Relaxed structures: P63/mmc Nb2GaC(0001) on R-3m Ti8C5(0001)

4 cells of Nb2GaC(0001) on 1 of Ti8C5(0001), with [2-1-10] along [11-20]; the film is strained by −2.2% and −2.2% in the plane and +1.9% along its normal. The learned potential PET-MAD placed the film on the substrate, for up to three pairs of terminations. DFT then relaxed up to 6 Å on each side of the interface, with the rest of the substrate held and the rest of the film rigid, and the same atoms of each slab alone.

The interface (23 C, 8 Ga, 16 Nb and 24 Ti atoms), relaxed in r2SCAN+rVV10:
71
Lattice="6.117 0 0 -3.0585 5.2975 0 0 0 40.32" pbc="T T F"
Ti -0.001 1.807 7.021
Ti 3.059 1.765 6.967
Ti -1.494 4.393 7.02
Ti 1.492 4.394 7.021
C 1.526 0.881 8.104
C 4.591 0.881 8.104
C 3.058 3.536 8.104
C 0 3.533 8.178
Ti 0.001 0.002 9.259
Ti 3.06 0.072 9.324
Ti 1.588 2.617 9.323
Ti 4.528 2.615 9.324
C 3.059 1.765 10.61
Ti 1.57 0.906 11.899
Ti 4.547 0.906 11.899
Ti 0 3.532 11.917
Ti 3.059 3.485 11.899
C 0 0 13.073
C 3.058 0 13.073
C -1.529 2.649 13.073
C 1.529 2.649 13.073
Ti 0 1.813 14.248
Ti 3.058 1.766 14.229
Ti -1.489 4.391 14.248
Ti 1.489 4.391 14.248
C 0.002 3.531 15.546
Ti -1.486 2.67 16.843
Ti 1.493 2.671 16.844
Ti 0.004 5.25 16.843
Ti -3.053 5.295 16.875
C 0.004 1.766 18.006
C 3.062 1.764 18.007
C -1.525 4.413 18.008
C 1.532 4.413 18.007
Ti 1.504 0.865 19.184
Ti 4.622 0.864 19.18
Ti 0.001 3.531 19.169
Ti 3.062 3.564 19.183
C 0.002 0 20.455
Nb 0 1.742 21.789
Nb 3.06 1.768 21.824
Nb -1.556 4.432 21.801
Nb 1.551 4.43 21.789
C 1.53 0.885 23.065
C 4.587 0.886 23.063
C 0.001 3.534 23.068
C 3.059 3.533 23.065
Nb -0.002 0.004 24.324
Nb -1.526 2.654 24.313
Nb 1.527 2.653 24.311
Nb -0.001 5.295 24.314
Ga 0.004 1.767 26.518
Ga 3.062 1.767 26.518
Ga -1.526 4.415 26.518
Ga 1.533 4.415 26.518
Nb 0.003 0 28.711
Nb 3.061 0 28.711
Nb -1.527 2.649 28.711
Nb 1.532 2.649 28.711
C 1.531 0.883 29.975
C 4.59 0.883 29.975
C 0.002 3.532 29.975
C 3.06 3.532 29.975
Nb 0.003 1.766 31.223
Nb 3.062 1.766 31.223
Nb -1.526 4.415 31.223
Nb 1.532 4.415 31.223
Ga -1.522 2.647 33.375
Ga 1.537 2.647 33.375
Ga -3.051 5.296 33.375
Ga 0.008 5.296 33.375

The strained slab of P63/mmc Nb2GaC(0001) alone (8 C, 8 Ga and 16 Nb atoms), relaxed in r2SCAN+rVV10:
32
Lattice="6.117 0 0 -3.0585 5.2975 0 0 0 25.6" pbc="T T F"
Nb 0.002 1.771 7.032
Nb 3.06 1.77 7.032
Nb -1.527 4.419 7.032
Nb 1.532 4.419 7.032
C 1.53 0.888 8.228
C 4.588 0.888 8.228
C 0.001 3.537 8.228
C 3.059 3.537 8.228
Nb -0.002 0.007 9.493
Nb 3.057 0.007 9.493
Nb -1.531 2.656 9.493
Nb 1.528 2.656 9.493
Ga 0.006 1.769 11.699
Ga 3.065 1.769 11.699
Ga -1.523 4.418 11.699
Ga 1.536 4.418 11.699
Nb 0.006 0.003 13.892
Nb 3.064 0.003 13.892
Nb -1.524 2.651 13.892
Nb 1.535 2.651 13.892
C 1.534 0.885 15.156
C 4.592 0.885 15.156
C 0.005 3.534 15.156
C 3.063 3.534 15.156
Nb 0.006 1.768 16.404
Nb 3.065 1.768 16.404
Nb -1.523 4.417 16.404
Nb 1.535 4.417 16.404
Ga 0.01 0.001 18.556
Ga 3.069 0.001 18.556
Ga -1.519 2.65 18.556
Ga 1.54 2.65 18.556

The interface (23 C, 8 Ga, 16 Nb and 24 Ti atoms), relaxed in r2SCAN+rVV10:
71
Lattice="6.117 0 0 -3.0585 5.2975 0 0 0 40.96" pbc="T T F"
C -3.054 5.296 6.752
Ti 0.001 1.672 7.887
Ti 3.058 1.768 7.941
Ti -1.61 4.462 7.89
Ti 1.613 4.461 7.887
C 0.002 3.533 9.011
C 1.536 0.887 9.068
C 4.583 0.887 9.066
C 3.059 3.526 9.069
Ti 3.061 0.048 10.236
Ti 1.567 2.629 10.236
Ti 4.55 2.626 10.236
Ti 0 0.002 10.257
C 3.06 1.765 11.529
Ti 1.57 0.906 12.823
Ti 4.547 0.906 12.823
Ti 0 3.532 12.842
Ti 3.059 3.485 12.823
C 0 0 13.998
C 3.058 0 13.998
C -1.529 2.649 13.998
C 1.529 2.649 13.998
Ti 0 1.813 15.173
Ti 3.058 1.766 15.154
Ti -1.489 4.391 15.173
Ti 1.489 4.391 15.173
C 0.007 3.527 16.484
Ti -1.463 2.669 17.778
Ti 1.489 2.669 17.775
Ti 0.014 5.226 17.778
Ti -3.046 5.287 17.829
C 3.073 1.755 18.908
C 0.015 1.744 18.954
C -1.523 4.408 18.953
C 1.554 4.408 18.954
Ti 1.568 0.882 20.13
Ti 4.585 0.881 20.131
Ti 3.076 3.494 20.131
Ti 0.019 3.518 20.169
Nb 2.999 0.043 22.62
Nb 6.056 0.042 22.612
Nb 1.471 2.689 22.62
Nb 4.526 2.689 22.62
C -0.062 1.808 23.87
C 2.996 1.808 23.873
C -1.592 4.457 23.869
C 1.468 4.457 23.87
Nb 1.464 0.926 25.143
Nb 4.524 0.926 25.143
Nb -0.064 3.575 25.143
Nb 2.994 3.576 25.144
Ga 3.001 0.039 27.338
Ga 6.06 0.039 27.338
Ga 1.472 2.688 27.338
Ga 4.531 2.688 27.338
Nb 1.471 0.922 29.531
Nb 4.53 0.922 29.531
Nb -0.058 3.57 29.531
Nb 3.001 3.57 29.531
C -0.059 1.804 30.795
C 3 1.804 30.795
C -1.588 4.453 30.795
C 1.47 4.453 30.795
Nb 3.001 0.039 32.044
Nb 6.06 0.039 32.044
Nb 1.472 2.688 32.044
Nb 4.53 2.688 32.044
Ga 1.476 0.92 34.195
Ga 4.535 0.92 34.195
Ga -0.053 3.569 34.195
Ga 3.005 3.569 34.195

The interface (23 C, 8 Ga, 16 Nb and 24 Ti atoms), relaxed in r2SCAN+rVV10:
71
Lattice="6.117 0 0 -3.0585 5.2975 0 0 0 40.32" pbc="T T F"
C -3.054 5.296 6.657
Ti 0.001 1.672 7.792
Ti 3.058 1.768 7.847
Ti -1.61 4.462 7.795
Ti 1.613 4.461 7.792
C 0.002 3.533 8.916
C 1.536 0.887 8.974
C 4.583 0.887 8.971
C 3.059 3.526 8.974
Ti 3.061 0.048 10.141
Ti 1.567 2.629 10.141
Ti 4.55 2.626 10.142
Ti 0 0.002 10.162
C 3.06 1.765 11.434
Ti 1.57 0.906 12.729
Ti 4.547 0.906 12.729
Ti 0 3.532 12.747
Ti 3.059 3.485 12.729
C 0 0 13.903
C 3.058 0 13.903
C -1.529 2.649 13.903
C 1.529 2.649 13.903
Ti 0 1.813 15.078
Ti 3.058 1.766 15.059
Ti -1.489 4.391 15.078
Ti 1.489 4.391 15.078
C 0.001 3.531 16.371
Ti -1.476 2.674 17.661
Ti 1.484 2.674 17.661
Ti 0.004 5.239 17.661
Ti -3.055 5.295 17.714
C 3.061 1.764 18.818
C 0.003 1.754 18.859
C -1.534 4.417 18.859
C 1.541 4.417 18.859
Ti 1.545 0.888 19.976
Ti 4.578 0.888 19.977
Ti 0.003 3.529 20.003
Ti 3.062 3.515 19.976
Ga -3.055 5.295 22.148
Ga 3.061 0.005 22.152
Ga 1.54 2.641 22.152
Ga 4.586 2.642 22.152
Nb 1.529 0.882 24.378
Nb 4.587 0.882 24.378
Nb 0 3.531 24.374
Nb 3.058 3.531 24.378
C -0.002 1.767 25.623
C 3.057 1.766 25.623
C -1.53 4.414 25.623
C 1.527 4.414 25.623
Nb 3.055 0.001 26.882
Nb 6.114 0.001 26.882
Nb 1.526 2.65 26.882
Nb 4.585 2.65 26.882
Ga 1.528 0.883 29.08
Ga 4.587 0.883 29.08
Ga -0.001 3.532 29.08
Ga 3.057 3.532 29.08
Nb -1.527 2.647 31.274
Nb 1.532 2.647 31.274
Nb -3.056 5.295 31.274
Nb 0.002 5.295 31.274
C 0.001 1.761 32.554
C 3.06 1.761 32.554
C -1.528 4.41 32.554
C 1.53 4.41 32.554
Nb 1.531 0.88 33.73
Nb 4.589 0.88 33.73
Nb 0.001 3.529 33.73
Nb 3.06 3.529 33.73

The strained slab of P63/mmc Nb2GaC(0001) alone (8 C, 8 Ga and 16 Nb atoms), relaxed in r2SCAN+rVV10:
32
Lattice="6.117 0 0 -3.0585 5.2975 0 0 0 25.6" pbc="T T F"
Ga -1.524 2.643 6.986
Ga 1.535 2.643 6.986
Ga -3.053 5.291 6.986
Ga 0.006 5.291 6.986
Nb 1.517 0.885 9.197
Nb 4.576 0.885 9.197
Nb -0.012 3.534 9.197
Nb 3.047 3.534 9.197
C -0.006 1.765 10.454
C 3.053 1.765 10.454
C -1.535 4.414 10.454
C 1.524 4.414 10.454
Nb 1.528 2.646 11.714
Nb 4.586 2.646 11.714
Nb -0.002 5.294 11.714
Nb 3.057 5.294 11.714
Ga 1.526 0.881 13.904
Ga 4.584 0.881 13.904
Ga -0.004 3.529 13.904
Ga 3.055 3.529 13.904
Nb 1.529 2.644 16.097
Nb 4.588 2.644 16.097
Nb 0 5.293 16.097
Nb 3.058 5.293 16.097
C -0.002 1.759 17.377
C 3.057 1.759 17.377
C -1.531 4.408 17.377
C 1.528 4.408 17.377
Nb 1.528 0.878 18.553
Nb 4.587 0.878 18.553
Nb -0.001 3.527 18.553
Nb 3.057 3.527 18.553
